Relaxed structures: Immm RbO(011) on Fd-3m Si(100)

7 cells of RbO(011) on 9 of Si(100), with [51-1] along [011]; the film is strained by +1.7% and −2.2% in the plane and +0.5% along its normal. The learned potential PET-MAD placed the film on the substrate, for up to three pairs of terminations. DFT then relaxed up to 6 Å on each side of the interface, with the rest of the substrate held and the rest of the film rigid, and the same atoms of each slab alone.

The interface (18 H, 56 O, 56 Rb and 153 Si atoms), relaxed in r2SCAN+rVV10:
283
Lattice="-11.5209 0 0 -3.8403 -11.5209 0 0 0 56" pbc="T T F"
H -13.438 -9.861 6.962
H -9.598 -9.861 6.962
H -5.758 -9.861 6.962
H -13.438 -6.021 6.962
H -9.598 -6.021 6.962
H -5.758 -6.021 6.962
H -9.598 -2.181 6.962
H -5.758 -2.181 6.962
H -1.918 -2.181 6.962
H -13.447 -7.83 8.112
H -9.606 -7.83 8.112
H -5.766 -7.83 8.112
H -9.606 -3.99 8.112
H -5.766 -3.99 8.112
H -1.926 -3.99 8.112
H -9.606 -0.15 8.112
H -5.766 -0.15 8.112
H -1.926 -0.15 8.112
Si -13.441 -9.298 8.336
Si -9.601 -9.298 8.336
Si -5.761 -9.298 8.336
Si -9.601 -5.457 8.336
Si -5.761 -5.457 8.336
Si -1.921 -5.457 8.336
Si -9.601 -1.617 8.336
Si -5.761 -1.617 8.336
Si -1.921 -1.617 8.336
Si -11.522 -9.625 9.627
Si -7.682 -9.625 9.627
Si -3.842 -9.625 9.627
Si -11.522 -5.785 9.627
Si -7.682 -5.785 9.627
Si -3.842 -5.785 9.627
Si -11.522 -1.945 9.627
Si -7.682 -1.945 9.627
Si -3.842 -1.945 9.627
Si -11.521 -7.703 10.983
Si -7.68 -7.703 10.983
Si -3.84 -7.703 10.983
Si -11.521 -3.863 10.983
Si -7.68 -3.863 10.983
Si -3.84 -3.863 10.983
Si -11.521 -0.022 10.983
Si -7.68 -0.022 10.983
Si -3.84 -0.022 10.983
Si -13.441 -11.519 12.339
Si -9.601 -11.519 12.339
Si -5.761 -11.519 12.339
Si -13.441 -7.679 12.339
Si -9.601 -7.679 12.339
Si -5.761 -7.679 12.339
Si -9.601 -3.838 12.339
Si -5.761 -3.838 12.339
Si -1.921 -3.838 12.339
Si -13.441 -9.601 13.694
Si -9.601 -9.601 13.694
Si -5.76 -9.601 13.694
Si -9.601 -5.76 13.694
Si -5.76 -5.76 13.694
Si -1.92 -5.76 13.694
Si -9.601 -1.92 13.694
Si -5.76 -1.92 13.694
Si -1.92 -1.92 13.694
Si -11.521 -9.601 15.052
Si -7.681 -9.601 15.052
Si -3.84 -9.601 15.052
Si -11.521 -5.76 15.052
Si -7.681 -5.76 15.052
Si -3.84 -5.76 15.052
Si -11.521 -1.92 15.052
Si -7.681 -1.92 15.052
Si -3.84 -1.92 15.052
Si -11.521 -7.681 16.409
Si -7.681 -7.681 16.409
Si -3.84 -7.681 16.409
Si -11.521 -3.84 16.409
Si -7.681 -3.84 16.409
Si -3.84 -3.84 16.409
Si -7.681 0 16.409
Si -3.84 0 16.409
Si 0 0 16.409
Si -13.441 -7.681 17.767
Si -9.601 -7.681 17.767
Si -5.76 -7.681 17.767
Si -9.601 -3.84 17.767
Si -5.76 -3.84 17.767
Si -1.92 -3.84 17.767
Si -9.601 0 17.767
Si -5.76 0 17.767
Si -1.92 0 17.767
Si -13.441 -9.601 19.125
Si -9.601 -9.601 19.125
Si -5.76 -9.601 19.125
Si -9.601 -5.76 19.125
Si -5.76 -5.76 19.125
Si -1.92 -5.76 19.125
Si -9.601 -1.92 19.125
Si -5.76 -1.92 19.125
Si -1.92 -1.92 19.125
Si -11.521 -9.601 20.483
Si -7.681 -9.601 20.483
Si -3.84 -9.601 20.483
Si -11.521 -5.76 20.483
Si -7.681 -5.76 20.483
Si -3.84 -5.76 20.483
Si -11.521 -1.92 20.483
Si -7.681 -1.92 20.483
Si -3.84 -1.92 20.483
Si -11.521 -7.681 21.84
Si -7.681 -7.681 21.84
Si -3.84 -7.681 21.84
Si -11.521 -3.84 21.84
Si -7.681 -3.84 21.84
Si -3.84 -3.84 21.84
Si -7.681 0 21.84
Si -3.84 0 21.84
Si 0 0 21.84
Si -13.441 -7.681 23.198
Si -9.601 -7.681 23.198
Si -5.76 -7.681 23.198
Si -9.601 -3.84 23.198
Si -5.76 -3.84 23.198
Si -1.92 -3.84 23.198
Si -9.601 0 23.198
Si -5.76 0 23.198
Si -1.92 0 23.198
Si -13.441 -9.601 24.556
Si -9.601 -9.601 24.556
Si -5.76 -9.601 24.556
Si -9.601 -5.76 24.556
Si -5.76 -5.76 24.556
Si -1.92 -5.76 24.556
Si -9.601 -1.92 24.556
Si -5.76 -1.92 24.556
Si -1.92 -1.92 24.556
Si -7.685 -1.919 25.845
Si -7.678 -9.684 25.917
Si -3.832 -9.601 25.939
Si -11.515 -9.513 25.903
Si -7.686 -5.828 25.909
Si -11.516 -5.673 25.899
Si -11.507 -1.92 25.947
Si -3.844 -5.754 25.955
Si -3.851 -1.938 25.971
Si -11.529 -11.494 27.144
Si -7.719 -3.846 27.163
Si -15.315 -11.519 27.306
Si -7.721 -7.792 27.279
Si -3.827 -7.678 27.32
Si -11.5 -7.556 27.259
Si -3.837 -3.855 27.39
Si -11.46 -3.817 27.356
Si -3.865 -0.035 27.4
Si -9.516 -0.082 28.636
Si -9.722 -11.461 28.654
Si -5.755 -7.824 28.686
Si -9.619 -7.681 28.665
Si -13.406 -7.476 28.672
Si -5.843 -3.875 28.659
Si -9.481 -3.822 28.684
Si -1.823 -0.014 28.715
Si -1.831 -3.794 28.754
Si -12.544 -9.535 29.361
Si -6.794 -5.865 29.408
Si -6.812 -1.92 29.466
Si -2.766 -1.886 29.718
Si -6.586 -9.695 29.796
Si -10.289 -9.562 29.927
Si -2.768 -5.629 29.87
Si -9.051 -5.792 29.971
Si -9.081 -1.921 30.101
Rb -4.237 -7.465 32.718
Rb -0.346 -0.91 32.708
Rb -11.786 -5.844 32.76
Rb -4.226 -2.563 32.836
Rb -11.872 -10.83 32.889
Rb -8.127 -9.032 32.861
Rb -8.043 -4.106 32.892
O -14.542 -9.98 33.579
O -2.971 -5.068 33.585
O -2.983 -0.132 33.618
O -10.723 -8.314 33.713
O -6.831 -6.642 33.654
O -10.696 -3.383 33.667
O -6.815 -1.722 33.694
O -14.149 -10.932 34.627
O -2.577 -6.002 34.631
O -10.307 -9.255 34.749
O -6.403 -7.597 34.681
O -10.285 -4.329 34.708
O -6.4 -2.665 34.735
O -2.57 -1.055 34.672
Rb -5.242 -10.078 35.18
Rb -12.977 -8.446 35.219
Rb -9.073 -6.761 35.246
Rb -5.203 -5.138 35.221
Rb -1.403 -3.513 35.211
Rb -9.095 -1.835 35.238
Rb -5.2 -0.178 35.237
Rb -14.18 -10.955 37.546
Rb -10.339 -9.314 37.564
Rb -6.488 -7.672 37.552
Rb -2.647 -6.022 37.551
Rb -10.335 -4.375 37.562
Rb -6.49 -2.732 37.562
Rb -2.646 -1.086 37.552
O -5.283 -10.153 38.111
O -12.964 -8.507 38.111
O -9.124 -6.861 38.111
O -5.283 -5.216 38.111
O -1.443 -3.57 38.111
O -9.124 -1.924 38.111
O -5.283 -0.278 38.111
O -4.903 -11.057 39.265
O -12.584 -9.411 39.265
O -8.743 -7.765 39.265
O -4.903 -6.119 39.265
O -12.584 -4.473 39.265
O -8.743 -2.827 39.265
O -4.903 -1.182 39.265
Rb -7.53 -10.245 39.81
Rb -3.69 -8.599 39.81
Rb -11.371 -6.953 39.81
Rb -7.53 -5.307 39.81
Rb -3.69 -3.661 39.81
Rb -11.371 -2.015 39.81
Rb -7.53 -0.37 39.81
Rb -4.897 -11.113 42.13
Rb -12.578 -9.467 42.13
Rb -8.737 -7.821 42.13
Rb -4.897 -6.175 42.13
Rb -12.578 -4.529 42.13
Rb -8.737 -2.884 42.13
Rb -4.897 -1.238 42.13
O -7.519 -10.3 42.675
O -3.679 -8.654 42.675
O -11.359 -7.008 42.675
O -7.519 -5.362 42.675
O -3.679 -3.716 42.675
O -11.359 -2.07 42.675
O -7.519 -0.425 42.675
O -7.139 -11.203 43.829
O -3.298 -9.557 43.829
O -10.979 -7.912 43.829
O -7.139 -6.266 43.829
O -3.299 -4.62 43.829
O -10.979 -2.974 43.829
O -7.139 -1.328 43.829
Rb -9.766 -10.391 44.374
Rb -5.926 -8.745 44.374
Rb -13.606 -7.099 44.374
Rb -9.766 -5.454 44.374
Rb -5.926 -3.808 44.374
Rb -2.086 -2.162 44.374
Rb -9.766 -0.516 44.374
Rb -7.186 -11.26 46.698
Rb -3.346 -9.614 46.698
Rb -11.027 -7.969 46.698
Rb -7.186 -6.323 46.698
Rb -3.346 -4.677 46.698
Rb -11.027 -3.031 46.698
Rb -7.186 -1.385 46.698
O -9.821 -10.46 47.254
O -5.981 -8.815 47.254
O -13.662 -7.169 47.254
O -9.821 -5.523 47.254
O -5.981 -3.877 47.254
O -2.141 -2.231 47.254
O -9.821 -0.585 47.254
O -9.426 -11.379 48.393
O -5.586 -9.733 48.393
O -13.267 -8.088 48.393
O -9.426 -6.442 48.393
O -5.586 -4.796 48.393
O -1.746 -3.15 48.393
O -9.426 -1.504 48.393
Rb -12.054 -10.593 48.962
Rb -8.214 -8.947 48.962
Rb -4.373 -7.301 48.962
Rb -12.054 -5.655 48.962
Rb -8.214 -4.01 48.962
Rb -4.373 -2.364 48.962
Rb -0.533 -0.718 48.962

The strained slab of Immm RbO(011) alone (56 O and 56 Rb atoms), relaxed in r2SCAN+rVV10:
112
Lattice="-11.5209 0 0 -3.8403 -11.5209 0 0 0 30.24" pbc="T T F"
Rb -11.895 -10.734 7.135
Rb -8.056 -9.088 7.134
Rb -4.215 -7.442 7.134
Rb -11.895 -5.797 7.135
Rb -8.055 -4.15 7.135
Rb -4.216 -2.505 7.134
Rb -0.375 -0.859 7.134
O -14.538 -9.929 7.732
O -10.698 -8.282 7.733
O -6.857 -6.637 7.732
O -3.017 -4.991 7.732
O -10.698 -3.345 7.732
O -6.858 -1.699 7.733
O -3.017 -0.054 7.732
O -14.115 -10.895 8.808
O -10.274 -9.248 8.809
O -6.434 -7.603 8.809
O -2.594 -5.957 8.809
O -10.274 -4.311 8.809
O -6.434 -2.665 8.809
O -2.594 -1.019 8.808
Rb -5.247 -10.062 9.402
Rb -12.928 -8.416 9.403
Rb -9.086 -6.77 9.403
Rb -5.246 -5.125 9.403
Rb -1.406 -3.479 9.403
Rb -9.087 -1.833 9.403
Rb -5.246 -0.187 9.403
Rb -14.193 -10.941 11.716
Rb -10.353 -9.295 11.716
Rb -6.512 -7.65 11.716
Rb -2.672 -6.004 11.716
Rb -10.352 -4.358 11.716
Rb -6.512 -2.712 11.716
Rb -2.672 -1.066 11.716
O -5.305 -10.136 12.26
O -12.985 -8.49 12.26
O -9.145 -6.844 12.26
O -5.305 -5.199 12.26
O -1.464 -3.553 12.26
O -9.145 -1.907 12.26
O -5.305 -0.261 12.26
O -4.925 -11.04 13.414
O -12.605 -9.394 13.414
O -8.765 -7.748 13.414
O -4.925 -6.102 13.414
O -12.605 -4.456 13.414
O -8.765 -2.81 13.414
O -4.925 -1.165 13.414
Rb -7.552 -10.228 13.959
Rb -3.712 -8.582 13.959
Rb -11.392 -6.936 13.959
Rb -7.552 -5.29 13.959
Rb -3.712 -3.644 13.959
Rb -11.392 -1.998 13.959
Rb -7.552 -0.352 13.959
Rb -4.918 -11.096 16.279
Rb -12.599 -9.45 16.279
Rb -8.759 -7.804 16.279
Rb -4.918 -6.158 16.279
Rb -12.599 -4.512 16.279
Rb -8.759 -2.866 16.279
Rb -4.918 -1.221 16.279
O -7.541 -10.283 16.824
O -3.7 -8.637 16.824
O -11.381 -6.991 16.824
O -7.541 -5.345 16.824
O -3.7 -3.699 16.824
O -11.381 -2.053 16.824
O -7.541 -0.408 16.824
O -7.16 -11.186 17.979
O -3.32 -9.54 17.979
O -11.001 -7.894 17.979
O -7.16 -6.249 17.979
O -3.32 -4.603 17.979
O -11.001 -2.957 17.979
O -7.16 -1.311 17.979
Rb -9.788 -10.374 18.524
Rb -5.947 -8.728 18.524
Rb -13.628 -7.082 18.524
Rb -9.788 -5.437 18.524
Rb -5.947 -3.791 18.524
Rb -2.107 -2.145 18.524
Rb -9.788 -0.499 18.524
Rb -7.208 -11.243 20.847
Rb -3.368 -9.598 20.847
Rb -11.048 -7.952 20.847
Rb -7.208 -6.306 20.847
Rb -3.368 -4.66 20.847
Rb -11.048 -3.014 20.847
Rb -7.208 -1.368 20.847
O -9.843 -10.443 21.403
O -6.003 -8.797 21.403
O -13.683 -7.152 21.403
O -9.843 -5.506 21.403
O -6.003 -3.86 21.403
O -2.162 -2.214 21.403
O -9.843 -0.568 21.403
O -9.448 -11.362 22.542
O -5.607 -9.716 22.542
O -13.288 -8.07 22.542
O -9.448 -6.425 22.542
O -5.608 -4.779 22.542
O -1.767 -3.133 22.542
O -9.448 -1.487 22.542
Rb -12.075 -10.576 23.111
Rb -8.235 -8.93 23.111
Rb -4.395 -7.284 23.111
Rb -12.075 -5.638 23.111
Rb -8.235 -3.993 23.111
Rb -4.395 -2.347 23.111
Rb -0.554 -0.701 23.111
